Relaxed surfaces of Fe22GaB6 (F-43m)

Miller indices refer to the conventional cell with roughly a = 10.7 Å. A slab's termination, or an adsorbate's site, needn't be the most stable one. Unless it was free, the lattice is the bulk crystal's, which may come from another functional.

A (111) slab (12 B, 44 Fe and 2 Ga atoms, net moment 112 μB), relaxed in r2SCAN with the first 22 atoms held:
58
Lattice="7.5455 0 0 -3.7728 6.5346 0 0 0 25.0291" pbc="T T F"
Fe 0 0 10.3
Ga 3.773 2.178 10.958
B 0 1.956 11.115
B -2.078 5.556 11.115
B 2.078 5.556 11.115
Fe -1.298 3.607 11.532
Fe 1.298 3.607 11.532
Fe 0 5.855 11.532
Fe 1.715 0.99 11.798
Fe 5.831 0.99 11.798
Fe 3.773 4.555 11.798
Fe 0 2.072 13.231
Fe -1.978 5.498 13.231
Fe 1.978 5.498 13.231
Fe 3.773 0.684 13.461
Fe 2.479 2.925 13.461
Fe 5.067 2.925 13.461
B 1.694 0.978 13.882
B 5.851 0.978 13.882
B 3.773 4.578 13.882
Fe 0 4.356 14.038
Fe 0 0 14.598
Fe 2.035 1.175 7.103
Fe 5.511 1.175 7.103
Fe 3.773 4.185 7.103
Fe 0 2.618 7.304
Fe -1.506 5.226 7.304
Fe 1.506 5.226 7.304
B 3.773 0.134 7.712
B 2.002 3.2 7.712
B 5.543 3.2 7.712
Fe 0 0 7.96
Fe 3.773 2.178 8.433
Fe 0 4.356 9.287
Fe 2.478 0.063 9.422
Fe 5.067 0.063 9.422
Fe 1.294 2.114 9.422
Fe 6.252 2.114 9.422
Fe 2.589 4.357 9.422
Fe 4.957 4.357 9.422
Fe -1.182 2.17 15.569
Fe 1.182 2.17 15.569
Fe -2.485 4.426 15.569
Fe 2.485 4.426 15.569
Fe -1.303 6.473 15.569
Fe 1.303 6.473 15.569
Fe 3.773 2.178 15.678
Fe 0 4.356 16.496
Ga 0 0 17.231
B -1.77 3.334 17.265
B 1.77 3.334 17.265
B 0 6.401 17.265
Fe 2.284 1.319 17.668
Fe 5.261 1.319 17.668
Fe 3.773 3.897 17.668
Fe 0 2.421 17.869
Fe -1.676 5.324 17.869
Fe 1.676 5.324 17.869

A (111) slab (12 B, 44 Fe and 2 Ga atoms, net moment 110 μB), relaxed in r2SCAN with the first 23 atoms held:
58
Lattice="7.5455 0 0 -3.7728 6.5346 0 0 0 25.581" pbc="T T F"
B 3.773 0.222 10.651
B 2.078 3.156 10.651
B 5.467 3.156 10.651
Fe 0 0 10.808
Fe 3.773 2.178 11.368
Fe 0 4.356 12.349
Fe 2.479 0.068 12.35
Fe 5.067 0.068 12.35
Fe 1.298 2.113 12.35
Fe 6.248 2.113 12.35
Fe 2.592 4.354 12.35
Fe 4.954 4.354 12.35
Fe 0 0 13.231
Ga 3.773 2.178 13.889
B 0 1.956 14.046
B -2.078 5.556 14.046
B 2.078 5.556 14.046
Fe -1.298 3.607 14.463
Fe 1.298 3.607 14.463
Fe 0 5.855 14.463
Fe 1.715 0.99 14.729
Fe 5.831 0.99 14.729
Fe 3.773 4.555 14.729
Fe 3.773 2.178 7.109
B 2.068 1.194 7.881
B 5.477 1.194 7.881
B 3.773 4.147 7.881
Ga 0 4.356 8.094
Fe 0 1.503 8.232
Fe -2.471 5.783 8.232
Fe 2.471 5.783 8.232
Fe 3.773 0.214 8.559
Fe 2.071 3.161 8.559
Fe 5.474 3.161 8.559
Fe 2.006 1.158 9.989
Fe 5.539 1.158 9.989
Fe 3.773 4.218 9.989
Fe 0 2.832 10.255
Fe -1.321 5.119 10.255
Fe 1.321 5.119 10.255
Fe 0 2.086 16.171
Fe -1.966 5.491 16.171
Fe 1.966 5.491 16.171
Fe 3.773 0.676 16.382
Fe 2.472 2.929 16.382
Fe 5.074 2.929 16.382
B 1.675 0.967 16.798
B 5.871 0.967 16.798
B 3.773 4.601 16.798
Fe 0 4.356 17.304
Fe 0 0 17.669
Fe 3.773 2.178 18.412
Fe -1.213 2.22 18.454
Fe 1.213 2.22 18.454
Fe -2.457 4.374 18.454
Fe 2.457 4.374 18.454
Fe -1.243 6.475 18.454
Fe 1.243 6.475 18.454

A (110) slab (18 B, 66 Fe and 3 Ga atoms, net moment 167 μB), relaxed in r2SCAN with the first 29 atoms held:
87
Lattice="7.5455 0 0 0 10.671 0 0 0 24.2775" pbc="T T F"
Fe 3.773 5.338 10.843
Fe 1.294 1.833 10.96
Fe 6.251 1.833 10.96
Fe 1.298 8.838 10.956
Fe 6.248 8.838 10.956
Fe 0 4.123 11.377
B 1.694 5.335 11.356
B 5.851 5.335 11.356
Fe 0 6.605 11.457
Fe 3.773 1.269 11.64
B 2.078 0 11.74
B 5.467 0 11.74
Fe 3.773 9.459 11.72
Fe 2.475 3.503 12.141
Fe 5.071 3.503 12.141
Fe 2.479 7.168 12.137
Fe 5.067 7.168 12.137
Fe 0 0.003 12.254
Fe 2.058 1.212 13.435
Fe 5.487 1.212 13.435
B 3.773 2.396 13.435
Ga 0 2.668 13.435
Fe 1.181 5.333 13.435
Fe 3.773 5.335 13.435
Fe 6.365 5.333 13.435
Fe 0 8.003 13.435
B 3.773 8.275 13.435
Fe 1.978 9.402 13.435
Fe 5.568 9.402 13.435
Fe 2.544 7.122 7.248
Fe 5.001 7.122 7.248
Fe 2.548 3.517 7.27
Fe 4.998 3.517 7.27
Fe 0 10.631 7.287
Fe 3.773 1.25 7.605
Fe 3.773 9.422 7.573
B 2.108 10.657 7.607
B 5.437 10.657 7.607
Fe 0 6.647 7.845
Fe 0 4.017 7.885
B 1.656 5.322 7.911
B 5.89 5.322 7.911
Fe 1.356 1.795 8.37
Fe 6.19 1.795 8.37
Fe 3.773 5.328 8.443
Fe 1.358 8.831 8.355
Fe 6.188 8.831 8.355
Fe 3.773 2.627 9.628
B 0 2.874 9.647
Fe 1.755 4.066 9.635
Fe 5.79 4.066 9.635
Fe 1.7 6.553 9.632
Fe 5.846 6.553 9.632
B 0 7.787 9.651
Ga 3.773 8.025 9.671
Fe 0 10.656 9.7
Fe 2.609 10.66 9.673
Fe 4.937 10.66 9.673
Fe 0 10.668 14.617
Fe 2.489 3.525 14.733
Fe 5.056 3.525 14.733
Fe 2.487 7.163 14.733
Fe 5.059 7.163 14.733
B 2.064 0.005 15.103
B 5.482 0.005 15.103
Fe 3.773 9.49 15.098
Fe 3.773 1.279 15.185
Fe 0 6.549 15.434
Fe 0 4.13 15.475
B 1.713 5.343 15.53
B 5.833 5.343 15.53
Fe 1.318 1.843 15.961
Fe 6.228 1.843 15.961
Fe 1.332 8.847 16.019
Fe 6.213 8.847 16.019
Fe 3.773 5.3 16.232
Fe 2.611 0.024 17.141
Fe 4.934 0.024 17.141
Fe 0 0.097 17.078
Fe 3.773 2.541 17.1
B 0 2.835 17.137
B 0 7.75 17.105
Ga 3.773 8.107 17.119
Fe 1.757 3.963 17.159
Fe 5.789 3.963 17.159
Fe 1.741 6.663 17.183
Fe 5.805 6.663 17.183

A (100) slab (12 B, 44 Fe and 2 Ga atoms, net moment 110.8 μB), relaxed in r2SCAN with the first 20 atoms held:
58
Lattice="7.5455 0 0 0 7.5455 0 0 0 24.811" pbc="T T F"
Fe 3.773 2.058 10.95
Fe 1.978 3.773 11.007
Fe 5.568 3.773 11.007
Fe 3.773 5.487 10.95
Fe 1.298 1.294 11.571
Fe 6.248 1.294 11.571
Fe 1.298 6.251 11.571
Fe 6.248 6.251 11.571
B 3.773 3.773 12.134
Ga 3.773 0 12.405
Fe 0 3.773 12.405
B 0 0 12.677
Fe 2.479 2.475 13.24
Fe 5.067 2.475 13.24
Fe 2.479 5.071 13.24
Fe 5.067 5.071 13.24
Fe 0 1.795 13.804
Fe 0 5.751 13.804
Fe 1.715 0 13.861
Fe 5.831 0 13.861
Fe 3.773 0 7.264
B 3.773 3.773 7.687
Fe 1.37 1.223 7.914
Fe 6.175 1.223 7.914
Fe 1.37 6.323 7.914
Fe 6.175 6.323 7.914
Fe 3.773 1.981 8.48
Fe 1.9 3.773 8.488
Fe 5.645 3.773 8.488
Fe 3.773 5.565 8.48
Fe 0 0 9.748
B 2.093 2.103 9.718
B 5.452 2.103 9.718
Fe 0 2.545 9.741
Fe 0 5 9.741
B 2.093 5.443 9.718
B 5.452 5.443 9.718
Fe 2.597 0 9.787
Fe 4.949 0 9.787
Fe 1.185 3.773 15.025
Fe 6.36 3.773 15.025
Fe 3.773 1.233 15.084
B 1.672 1.679 15.084
B 5.873 1.679 15.084
Fe 3.773 3.773 15.137
B 1.672 5.867 15.084
B 5.873 5.867 15.084
Fe 3.773 6.313 15.084
Fe 1.914 0 16.336
Fe 5.632 0 16.336
Fe 0 1.709 16.305
Fe 0 5.836 16.305
Fe 2.342 2.527 16.93
Fe 5.204 2.527 16.93
Fe 2.342 5.019 16.93
Fe 5.204 5.019 16.93
B 0 0 17.156
Ga 0 3.773 17.527
